Relaxed structures from a DFT study of the etch step (*Si)3SiF + MeOH(g) → (*Si)3Si(OCH3) + HF(g) (MeOH replacing F) on Si(111), with one F on each top Si atom

They can include metastable forms, forms that only their symmetry keeps from distorting, and reference structures, such as a clean host or a free molecule. Many lattices were held, and may come from another functional. Learned potentials proposed many of the starting structures, and made any amorphous part.

A slab (1 C, 9 F, 13 H, 1 O and 54 Si atoms), relaxed in r2SCAN+rVV10 with the first 27 atoms held:
78
Lattice="11.531 0 0 -5.7655 9.9861 0 0 0 27.5" pbc="T T F"
H 1.922 1.11 6
H 5.765 1.11 6
H 9.609 1.11 6
H 0 4.438 6
H 3.844 4.438 6
H 7.687 4.438 6
H -1.922 7.767 6
H 1.922 7.767 6
H 5.766 7.767 6
Si 1.922 1.11 7.495
Si 5.765 1.11 7.495
Si 9.609 1.11 7.495
Si 0 4.438 7.495
Si 3.844 4.438 7.495
Si 7.687 4.438 7.495
Si -1.922 7.767 7.495
Si 1.922 7.767 7.495
Si 5.766 7.767 7.495
Si 0 0 8.28
Si 3.844 0 8.28
Si 7.687 0 8.28
Si -1.922 3.329 8.28
Si 1.922 3.329 8.28
Si 5.766 3.329 8.28
Si -3.844 6.657 8.28
Si 0 6.657 8.28
Si 3.844 6.657 8.28
Si 0.001 0.003 10.625
Si 3.838 -0.001 10.62
Si 7.689 0.017 10.63
Si 1.928 3.324 10.63
Si 5.771 3.328 10.639
Si 9.598 3.32 10.632
Si 0.011 6.649 10.606
Si 3.855 6.657 10.63
Si 7.681 6.656 10.628
Si -0.001 2.222 11.41
Si 3.851 2.212 11.421
Si -1.914 5.549 11.371
Si 1.93 5.548 11.399
Si 5.769 5.543 11.446
Si -3.846 8.875 11.413
Si 0.001 8.868 11.356
Si 3.843 8.88 11.402
Si 7.681 2.224 11.479
Si -1.934 5.556 13.702
Si 1.899 5.573 13.748
Si -0.023 8.882 13.681
Si -0.008 2.228 13.764
Si 3.845 2.214 13.778
Si 5.748 5.539 13.816
Si -3.852 8.88 13.77
Si 3.835 8.892 13.752
Si 7.662 2.234 13.867
Si 1.913 1.116 14.522
Si 9.609 1.115 14.538
Si 3.786 4.433 14.523
Si -0.021 4.457 14.49
Si -1.917 7.763 14.484
Si 1.891 7.804 14.475
Si 5.75 7.775 14.516
Si 5.742 1.059 14.559
Si 7.713 4.481 14.572
F 5.665 0.701 16.119
F 1.909 1.118 16.129
F 9.664 1.073 16.144
F -0.006 4.479 16.101
F 7.993 4.706 16.134
F -1.876 7.75 16.089
F 1.855 7.849 16.086
F 5.729 7.788 16.129
O 3.711 4.272 16.19
F 5.928 3.231 16.464
H 5.04 3.602 16.539
H 2.227 5.509 16.966
H 3.878 6.209 16.978
C 3.287 5.3 17.113
H 3.444 4.906 18.117

A slab (1 C, 9 F, 13 H, 1 O and 54 Si atoms), relaxed in r2SCAN+rVV10 with the first 27 atoms held:
78
Lattice="11.531 0 0 -5.7655 9.9861 0 0 0 27.5" pbc="T T F"
H 1.922 1.11 6
H 5.765 1.11 6
H 9.609 1.11 6
H 0 4.438 6
H 3.844 4.438 6
H 7.687 4.438 6
H -1.922 7.767 6
H 1.922 7.767 6
H 5.766 7.767 6
Si 1.922 1.11 7.495
Si 5.765 1.11 7.495
Si 9.609 1.11 7.495
Si 0 4.438 7.495
Si 3.844 4.438 7.495
Si 7.687 4.438 7.495
Si -1.922 7.767 7.495
Si 1.922 7.767 7.495
Si 5.766 7.767 7.495
Si 0 0 8.28
Si 3.844 0 8.28
Si 7.687 0 8.28
Si -1.922 3.329 8.28
Si 1.922 3.329 8.28
Si 5.766 3.329 8.28
Si -3.844 6.657 8.28
Si 0 6.657 8.28
Si 3.844 6.657 8.28
Si -0.005 0.011 10.629
Si 3.849 0.01 10.63
Si 7.688 0 10.627
Si -1.919 3.324 10.626
Si 1.923 3.332 10.642
Si 5.764 3.323 10.626
Si -3.842 6.662 10.599
Si 0.016 6.652 10.632
Si 3.83 6.652 10.631
Si 0.003 2.226 11.443
Si 3.844 2.225 11.445
Si 7.689 2.218 11.414
Si -1.925 5.553 11.364
Si 5.773 5.553 11.361
Si -3.843 8.875 11.374
Si 0.002 8.874 11.41
Si 3.844 8.874 11.408
Si 1.924 5.538 11.478
Si -1.925 5.541 13.691
Si 5.769 5.54 13.689
Si -3.845 8.844 13.712
Si 0.003 2.222 13.815
Si 3.84 2.223 13.818
Si 7.687 2.218 13.77
Si 0 8.868 13.764
Si 3.844 8.867 13.762
Si 1.923 5.519 13.868
Si 1.922 1.051 14.493
Si 5.77 1.097 14.528
Si 9.605 1.097 14.527
Si 7.688 4.453 14.48
Si -1.926 7.744 14.485
Si 5.769 7.742 14.484
Si 1.923 7.766 14.534
Si -0.054 4.448 14.571
Si 3.9 4.448 14.573
F 1.922 0.869 16.11
F 5.781 1.084 16.137
F 9.594 1.085 16.136
F 7.689 4.49 16.085
F -0.439 4.605 16.124
F 4.293 4.617 16.123
F -1.946 7.736 16.092
F 5.788 7.732 16.091
F 1.926 7.809 16.145
O 1.933 3.503 16.494
H 1.931 2.593 16.814
H 1.931 5.399 17.267
C 1.931 4.374 17.636
H 1.032 4.217 18.236
H 2.829 4.218 18.238

A slab (1 C, 8 F, 12 H, 1 O and 54 Si atoms), relaxed in r2SCAN+rVV10 with the first 27 atoms held:
76
Lattice="11.531 0 0 -5.7655 9.9861 0 0 0 27.5" pbc="T T F"
H 1.922 1.11 6
H 5.765 1.11 6
H 9.609 1.11 6
H 0 4.438 6
H 3.844 4.438 6
H 7.687 4.438 6
H -1.922 7.767 6
H 1.922 7.767 6
H 5.766 7.767 6
Si 1.922 1.11 7.495
Si 5.765 1.11 7.495
Si 9.609 1.11 7.495
Si 0 4.438 7.495
Si 3.844 4.438 7.495
Si 7.687 4.438 7.495
Si -1.922 7.767 7.495
Si 1.922 7.767 7.495
Si 5.766 7.767 7.495
Si 0 0 8.28
Si 3.844 0 8.28
Si 7.687 0 8.28
Si -1.922 3.329 8.28
Si 1.922 3.329 8.28
Si 5.766 3.329 8.28
Si -3.844 6.657 8.28
Si 0 6.657 8.28
Si 3.844 6.657 8.28
Si 0.002 0.002 10.625
Si 7.688 0.002 10.627
Si -1.921 3.329 10.628
Si 1.924 3.33 10.627
Si 5.765 3.33 10.627
Si 0.005 6.653 10.629
Si 3.844 6.657 10.627
Si 7.686 6.653 10.628
Si -1.921 9.982 10.622
Si 0.002 2.221 11.412
Si 3.844 2.212 11.4
Si 7.687 2.221 11.414
Si -1.92 5.547 11.413
Si 1.929 5.547 11.423
Si 5.763 5.547 11.417
Si -3.843 8.874 11.406
Si 0.002 8.874 11.407
Si 3.846 8.878 11.407
Si 3.843 2.209 13.745
Si 0.005 2.223 13.767
Si 7.685 2.225 13.77
Si -1.918 5.544 13.769
Si 1.948 5.542 13.781
Si 5.751 5.544 13.771
Si -3.841 8.877 13.758
Si 0.001 8.88 13.76
Si 3.846 8.882 13.759
Si 1.926 1.108 14.517
Si 5.763 1.11 14.518
Si 9.611 1.115 14.517
Si 0.013 4.444 14.521
Si 7.682 4.448 14.519
Si -1.919 7.766 14.515
Si 1.923 7.769 14.507
Si 5.769 7.768 14.507
Si 3.853 4.393 14.566
F 1.925 1.097 16.122
F 5.763 1.103 16.124
F 9.614 1.107 16.124
F 0.01 4.445 16.129
F 7.666 4.458 16.128
F -1.919 7.769 16.122
F 1.922 7.784 16.119
F 5.772 7.783 16.118
O 3.861 4.169 16.184
H 3.426 6.043 17.014
C 4.062 5.17 17.19
H 5.111 5.478 17.21
H 3.796 4.72 18.145

A slab (1 C, 8 F, 12 H, 1 O and 54 Si atoms), relaxed in r2SCAN+rVV10 with the first 27 atoms held:
76
Lattice="11.531 0 0 -5.7655 9.9861 0 0 0 27.5" pbc="T T F"
H 1.922 1.11 6
H 5.765 1.11 6
H 9.609 1.11 6
H 0 4.438 6
H 3.844 4.438 6
H 7.687 4.438 6
H -1.922 7.767 6
H 1.922 7.767 6
H 5.766 7.767 6
Si 1.922 1.11 7.495
Si 5.765 1.11 7.495
Si 9.609 1.11 7.495
Si 0 4.438 7.495
Si 3.844 4.438 7.495
Si 7.687 4.438 7.495
Si -1.922 7.767 7.495
Si 1.922 7.767 7.495
Si 5.766 7.767 7.495
Si 0 0 8.28
Si 3.844 0 8.28
Si 7.687 0 8.28
Si -1.922 3.329 8.28
Si 1.922 3.329 8.28
Si 5.766 3.329 8.28
Si -3.844 6.657 8.28
Si 0 6.657 8.28
Si 3.844 6.657 8.28
Si 0.001 0 10.627
Si 3.843 0.004 10.628
Si -1.919 3.328 10.627
Si 1.924 3.329 10.627
Si 5.766 3.329 10.627
Si -0.004 6.659 10.622
Si 3.846 6.656 10.626
Si 7.683 6.656 10.629
Si 1.924 9.984 10.627
Si 0.003 2.218 11.412
Si 3.847 2.222 11.418
Si 7.69 2.218 11.407
Si -1.923 5.548 11.409
Si 5.765 5.544 11.42
Si 1.918 5.551 11.399
Si -3.843 8.876 11.412
Si -0.001 8.877 11.406
Si 3.846 8.875 11.412
Si 1.919 5.551 13.743
Si 0.006 2.218 13.767
Si 3.849 2.233 13.772
Si 7.693 2.216 13.759
Si -1.92 5.546 13.762
Si 5.75 5.531 13.777
Si -3.846 8.874 13.766
Si 0.002 8.873 13.759
Si 3.847 8.871 13.767
Si 1.933 1.109 14.516
Si 5.769 1.105 14.507
Si 9.615 1.106 14.518
Si 0.007 4.44 14.516
Si 7.688 4.437 14.508
Si -1.92 7.766 14.516
Si 1.922 7.762 14.517
Si 5.768 7.755 14.52
Si 3.808 4.452 14.564
F 1.947 1.116 16.127
F 5.783 1.094 16.118
F 9.611 1.11 16.125
F 0.005 4.442 16.121
F 7.696 4.428 16.12
F -1.918 7.769 16.123
F 1.916 7.763 16.123
F 5.773 7.756 16.128
O 3.62 4.562 16.183
H 5.424 3.935 17.042
H 4.063 2.782 17.171
C 4.344 3.839 17.188
H 4.073 4.271 18.15

A slab (1 C, 8 F, 12 H, 1 O and 54 Si atoms), relaxed in r2SCAN+rVV10 with the first 27 atoms held:
76
Lattice="11.531 0 0 -5.7655 9.9861 0 0 0 27.5" pbc="T T F"
H 1.922 1.11 6
H 5.766 1.11 6
H 9.609 1.11 6
H 0 4.438 6
H 3.844 4.438 6
H 7.687 4.438 6
H -1.922 7.767 6
H 1.922 7.767 6
H 5.766 7.767 6
Si 1.922 1.11 7.495
Si 5.766 1.11 7.495
Si 9.609 1.11 7.495
Si 0 4.438 7.495
Si 3.844 4.438 7.495
Si 7.687 4.438 7.495
Si -1.922 7.767 7.495
Si 1.922 7.767 7.495
Si 5.766 7.767 7.495
Si 0 0 8.28
Si 3.844 0 8.28
Si 7.687 0 8.28
Si -1.922 3.329 8.28
Si 1.922 3.329 8.28
Si 5.766 3.329 8.28
Si -3.844 6.658 8.28
Si 0 6.658 8.28
Si 3.844 6.658 8.28
Si 0.002 0.002 10.626
Si 7.688 0.001 10.627
Si -1.921 3.329 10.628
Si 1.924 3.33 10.627
Si 5.766 3.33 10.627
Si 0.004 6.654 10.629
Si 3.846 6.657 10.627
Si 7.685 6.653 10.629
Si -1.921 9.98 10.622
Si 0.003 2.221 11.412
Si 3.846 2.211 11.397
Si 7.688 2.22 11.415
Si -1.921 5.547 11.413
Si 1.928 5.547 11.418
Si 5.763 5.547 11.423
Si -3.843 8.874 11.408
Si 0.002 8.874 11.406
Si 3.846 8.877 11.408
Si 3.845 2.208 13.741
Si 0.004 2.224 13.768
Si 7.685 2.224 13.771
Si -1.923 5.545 13.769
Si 1.942 5.544 13.774
Si 5.746 5.543 13.78
Si -3.841 8.878 13.762
Si 0.001 8.879 13.759
Si 3.846 8.882 13.761
Si 1.927 1.11 14.519
Si 5.763 1.11 14.518
Si 9.611 1.115 14.52
Si 0.011 4.447 14.518
Si 7.68 4.446 14.525
Si -1.919 7.767 14.517
Si 1.923 7.77 14.508
Si 5.769 7.769 14.51
Si 3.842 4.391 14.561
F 1.927 1.103 16.124
F 5.762 1.1 16.124
F 9.614 1.106 16.127
F 7.682 4.45 16.133
F 0.024 4.454 16.128
F -1.915 7.768 16.124
F 1.919 7.789 16.12
F 5.772 7.782 16.123
O 3.838 4.155 16.178
H 2.647 5.561 17.149
H 4.388 5.959 17.082
C 3.659 5.151 17.192
H 3.81 4.659 18.152

A slab (1 C, 8 F, 12 H, 1 O and 54 Si atoms), relaxed in r2SCAN+rVV10 with the first 27 atoms held:
76
Lattice="11.531 0 0 -5.7655 9.9861 0 0 0 27.5" pbc="T T F"
H 1.922 1.11 6
H 5.765 1.11 6
H 9.609 1.11 6
H 0 4.438 6
H 3.844 4.438 6
H 7.687 4.438 6
H -1.922 7.767 6
H 1.922 7.767 6
H 5.766 7.767 6
Si 1.922 1.11 7.495
Si 5.765 1.11 7.495
Si 9.609 1.11 7.495
Si 0 4.438 7.495
Si 3.844 4.438 7.495
Si 7.687 4.438 7.495
Si -1.922 7.767 7.495
Si 1.922 7.767 7.495
Si 5.766 7.767 7.495
Si 0 0 8.28
Si 3.844 0 8.28
Si 7.687 0 8.28
Si -1.922 3.329 8.28
Si 1.922 3.329 8.28
Si 5.766 3.329 8.28
Si -3.844 6.657 8.28
Si 0 6.657 8.28
Si 3.844 6.657 8.28
Si 0.002 0.002 10.626
Si 7.688 0.002 10.626
Si -1.921 3.328 10.628
Si 1.925 3.329 10.627
Si 5.766 3.33 10.627
Si 0.005 6.652 10.626
Si 3.846 6.657 10.627
Si 7.685 6.654 10.628
Si -1.922 9.982 10.622
Si 0.003 2.221 11.412
Si 3.847 2.212 11.402
Si 7.687 2.221 11.415
Si -1.919 5.547 11.409
Si 1.929 5.547 11.418
Si 5.764 5.547 11.421
Si -3.843 8.874 11.408
Si 0.001 8.873 11.401
Si 3.846 8.877 11.405
Si 3.845 2.212 13.748
Si 0.004 2.224 13.767
Si 7.684 2.223 13.772
Si -1.924 5.545 13.763
Si 1.939 5.545 13.773
Si 5.744 5.543 13.778
Si -3.843 8.878 13.763
Si -0.003 8.878 13.751
Si 3.844 8.882 13.756
Si 1.927 1.11 14.519
Si 5.763 1.105 14.516
Si 9.611 1.113 14.517
Si 0.007 4.447 14.516
Si 7.68 4.447 14.521
Si -1.92 7.765 14.514
Si 1.919 7.773 14.504
Si 5.766 7.768 14.508
Si 3.839 4.398 14.566
F 1.925 1.102 16.125
F 5.762 1.085 16.122
F 9.616 1.101 16.124
F 0.019 4.454 16.126
F 7.691 4.455 16.129
F -1.91 7.766 16.12
F 1.912 7.797 16.115
F 5.762 7.779 16.12
O 3.834 4.186 16.186
H 4.165 6.069 17.042
C 3.552 5.174 17.185
H 2.493 5.446 17.158
H 3.787 4.729 18.15
